Relaxed surfaces of WCr2O6 (P42/mnm)

Miller indices refer to the conventional cell with roughly a = 4.6 Å, c = 8.8 Å. A slab's termination, or an adsorbate's site, needn't be the most stable one. Unless it was free, the lattice is the bulk crystal's, which may come from another functional.

A (110) slab with OH added as an adsorbate (12 Cr, 1 H, 37 O and 6 W atoms, net moment 0.5 μB), relaxed in r2SCAN with the first 33 atoms held:
56
Lattice="6.4879 0 0 0 8.8405 0 0 0 25.1131" pbc="T T F"
O 0 8.84 6.094
O 3.244 2.945 6.822
O 3.244 5.896 6.822
W 0 0 7.802
W 3.244 4.42 7.842
O 1.26 4.42 7.926
O 5.228 4.42 7.926
O 1.293 1.444 8.015
O 5.195 1.444 8.015
O 1.293 7.396 8.016
O 5.195 7.396 8.016
Cr 3.244 1.588 8.223
Cr 0 2.947 8.174
Cr 0 5.894 8.174
Cr 3.244 7.252 8.223
O 3.244 0 9.332
O 3.244 3.063 9.35
O 3.244 5.777 9.35
O 0 0 10.005
O 0 3.001 10.033
O 0 5.84 10.033
W 3.244 0 11.307
Cr 0 1.375 11.307
O 1.984 1.421 11.307
O 4.504 1.421 11.307
Cr 3.244 2.982 11.307
W 0 4.42 11.307
O 1.925 4.42 11.307
O 4.563 4.42 11.307
Cr 3.244 5.859 11.307
O 1.984 7.419 11.307
O 4.504 7.419 11.307
Cr 0 7.464 11.307
O 6.484 0.018 12.585
O 6.482 2.991 12.557
O 6.483 5.838 12.565
O 3.244 5.859 13.222
O 3.255 8.834 13.223
O 3.25 3.025 13.277
Cr 0.003 2.925 14.409
Cr 0.006 5.875 14.421
Cr 3.235 1.448 14.524
Cr 3.238 7.301 14.458
O 1.278 7.366 14.522
O 1.265 1.434 14.567
O 5.226 1.426 14.617
O 1.263 4.402 14.627
O 5.223 4.405 14.643
O 5.22 7.373 14.568
W 3.248 4.335 14.74
W 6.483 8.822 14.832
O 3.228 5.845 15.726
O 3.229 2.939 15.843
O 3.257 8.765 15.76
H 2.645 8.732 16.504
O 0.116 8.776 16.536

A (110) slab with OH added as an adsorbate (12 Cr, 1 H, 37 O and 6 W atoms, net moment 1 μB), relaxed in r2SCAN with the first 33 atoms held:
56
Lattice="6.4879 0 0 0 8.8405 0 0 0 25.1131" pbc="T T F"
O 0 8.84 6.094
O 3.244 2.945 6.822
O 3.244 5.896 6.822
W 0 0 7.802
W 3.244 4.42 7.842
O 1.26 4.42 7.926
O 5.228 4.42 7.926
O 1.293 1.444 8.015
O 5.195 1.444 8.015
O 1.293 7.396 8.016
O 5.195 7.396 8.016
Cr 3.244 1.588 8.223
Cr 0 2.947 8.174
Cr 0 5.894 8.174
Cr 3.244 7.252 8.223
O 3.244 0 9.332
O 3.244 3.063 9.35
O 3.244 5.777 9.35
O 0 0 10.005
O 0 3.001 10.033
O 0 5.84 10.033
W 3.244 0 11.307
Cr 0 1.375 11.307
O 1.984 1.421 11.307
O 4.504 1.421 11.307
Cr 3.244 2.982 11.307
W 0 4.42 11.307
O 1.925 4.42 11.307
O 4.563 4.42 11.307
Cr 3.244 5.859 11.307
O 1.984 7.419 11.307
O 4.504 7.419 11.307
Cr 0 7.464 11.307
O 0.002 0.003 12.603
O 0.001 3.009 12.589
O 0.002 5.84 12.563
O 3.241 0.005 13.247
O 3.233 3.026 13.282
O 3.245 5.826 13.329
Cr 0 2.938 14.447
Cr 6.483 5.891 14.407
O 1.28 7.363 14.539
O 5.203 7.37 14.52
O 1.259 1.445 14.62
Cr 3.239 1.423 14.576
O 5.222 1.446 14.618
W 3.246 4.325 14.607
Cr 3.244 7.446 14.58
O 1.271 4.438 14.688
O 5.208 4.433 14.665
W 6.483 8.829 14.811
O 3.237 8.715 15.727
O 3.237 3.008 15.826
O 3.273 5.92 15.874
O 6.484 8.726 16.514
H 2.827 6.02 16.72

A (110) slab (12 Cr, 36 O and 6 W atoms), relaxed in r2SCAN with the first 33 atoms held:
54
Lattice="6.4879 0 0 0 8.8405 0 0 0 25.1131" pbc="T T F"
O 0 8.84 6.094
O 3.244 2.945 6.822
O 3.244 5.896 6.822
W 0 0 7.802
W 3.244 4.42 7.842
O 1.26 4.42 7.926
O 5.228 4.42 7.926
O 1.293 1.444 8.015
O 5.195 1.444 8.015
O 1.293 7.396 8.016
O 5.195 7.396 8.016
Cr 3.244 1.588 8.223
Cr 0 2.947 8.174
Cr 0 5.894 8.174
Cr 3.244 7.252 8.223
O 3.244 0 9.332
O 3.244 3.063 9.35
O 3.244 5.777 9.35
O 0 0 10.005
O 0 3.001 10.033
O 0 5.84 10.033
W 3.244 0 11.307
Cr 0 1.375 11.307
O 1.984 1.421 11.307
O 4.504 1.421 11.307
Cr 3.244 2.982 11.307
W 0 4.42 11.307
O 1.925 4.42 11.307
O 4.563 4.42 11.307
Cr 3.244 5.859 11.307
O 1.984 7.419 11.307
O 4.504 7.419 11.307
Cr 0 7.464 11.307
O -0.001 0 12.609
O 6.487 3 12.581
O 6.487 5.839 12.581
O 3.249 3.061 13.263
O 3.249 5.776 13.263
O 3.248 8.839 13.282
Cr 3.247 1.587 14.39
Cr 0.005 2.944 14.44
Cr 0.005 5.891 14.44
Cr 3.247 7.251 14.39
O 1.297 1.444 14.592
O 5.198 1.443 14.604
O 1.297 7.392 14.591
O 5.198 7.394 14.603
O 1.264 4.418 14.683
O 5.231 4.418 14.691
W 3.25 4.419 14.771
W 0.004 8.838 14.81
O 3.244 2.943 15.793
O 3.244 5.895 15.792
O 0.018 8.837 16.52

A (110) slab (12 Cr, 36 O and 6 W atoms), relaxed in HSE06+D4 with the first 33 atoms held:
54
Lattice="6.4879 0 0 0 8.8405 0 0 0 25.1131" pbc="T T F"
O 0 8.84 6.094
O 3.244 2.945 6.822
O 3.244 5.896 6.822
W 0 0 7.802
W 3.244 4.42 7.842
O 1.26 4.42 7.926
O 5.228 4.42 7.926
O 1.293 1.444 8.015
O 5.195 1.444 8.015
O 1.293 7.396 8.016
O 5.195 7.396 8.016
Cr 3.244 1.588 8.223
Cr 0 2.947 8.174
Cr 0 5.894 8.174
Cr 3.244 7.252 8.223
O 3.244 0 9.332
O 3.244 3.063 9.35
O 3.244 5.777 9.35
O 0 0 10.005
O 0 3.001 10.033
O 0 5.84 10.033
W 3.244 0 11.307
Cr 0 1.375 11.307
O 1.984 1.421 11.307
O 4.504 1.421 11.307
Cr 3.244 2.982 11.307
W 0 4.42 11.307
O 1.925 4.42 11.307
O 4.563 4.42 11.307
Cr 3.244 5.859 11.307
O 1.984 7.419 11.307
O 4.504 7.419 11.307
Cr 0 7.464 11.307
O 0 0 12.606
O 0 3.013 12.559
O 0 5.827 12.559
O 3.244 0 13.263
O 3.244 3.07 13.253
O 3.244 5.771 13.252
Cr 3.244 1.592 14.36
Cr 0 2.949 14.417
Cr 0 5.892 14.418
Cr 3.244 7.248 14.36
O 1.287 1.45 14.557
O 5.2 1.45 14.557
O 1.288 7.391 14.556
O 5.2 7.391 14.556
W 0 0 14.746
O 1.262 4.42 14.657
W 3.244 4.42 14.738
O 5.226 4.42 14.657
O 3.244 2.953 15.752
O 3.244 5.888 15.752
O 0 8.84 16.446

A (110) slab with OH added as an adsorbate (12 Cr, 1 H, 37 O and 6 W atoms, net moment 1 μB), relaxed in HSE06+D4 with the first 33 atoms held:
56
Lattice="6.4879 0 0 0 8.8405 0 0 0 25.1131" pbc="T T F"
O 0 8.84 6.094
O 3.244 2.945 6.822
O 3.244 5.896 6.822
W 0 0 7.802
W 3.244 4.42 7.842
O 1.26 4.42 7.926
O 5.228 4.42 7.926
O 1.293 1.444 8.015
O 5.195 1.444 8.015
O 1.293 7.396 8.016
O 5.195 7.396 8.016
Cr 3.244 1.588 8.223
Cr 0 2.947 8.174
Cr 0 5.894 8.174
Cr 3.244 7.252 8.223
O 3.244 0 9.332
O 3.244 3.063 9.35
O 3.244 5.777 9.35
O 0 0 10.005
O 0 3.001 10.033
O 0 5.84 10.033
W 3.244 0 11.307
Cr 0 1.375 11.307
O 1.984 1.421 11.307
O 4.504 1.421 11.307
Cr 3.244 2.982 11.307
W 0 4.42 11.307
O 1.925 4.42 11.307
O 4.563 4.42 11.307
Cr 3.244 5.859 11.307
O 1.984 7.419 11.307
O 4.504 7.419 11.307
Cr 0 7.464 11.307
O 6.479 3.005 12.545
O 6.481 5.819 12.558
O 6.485 8.833 12.608
O 3.256 8.802 13.222
O 3.251 3.033 13.296
O 3.243 5.903 13.257
Cr 0.001 2.92 14.392
Cr 0.007 5.86 14.412
Cr 3.235 7.257 14.418
O 1.258 1.436 14.522
Cr 3.229 1.427 14.5
O 1.297 7.335 14.479
O 5.203 7.352 14.535
O 5.226 1.42 14.589
O 1.271 4.389 14.618
O 5.21 4.395 14.636
W 6.48 8.822 14.726
W 3.248 4.291 14.756
O 3.227 5.829 15.699
O 3.232 8.712 15.693
O 3.226 2.921 15.855
O 0.143 8.738 16.421
H 2.676 8.659 16.475
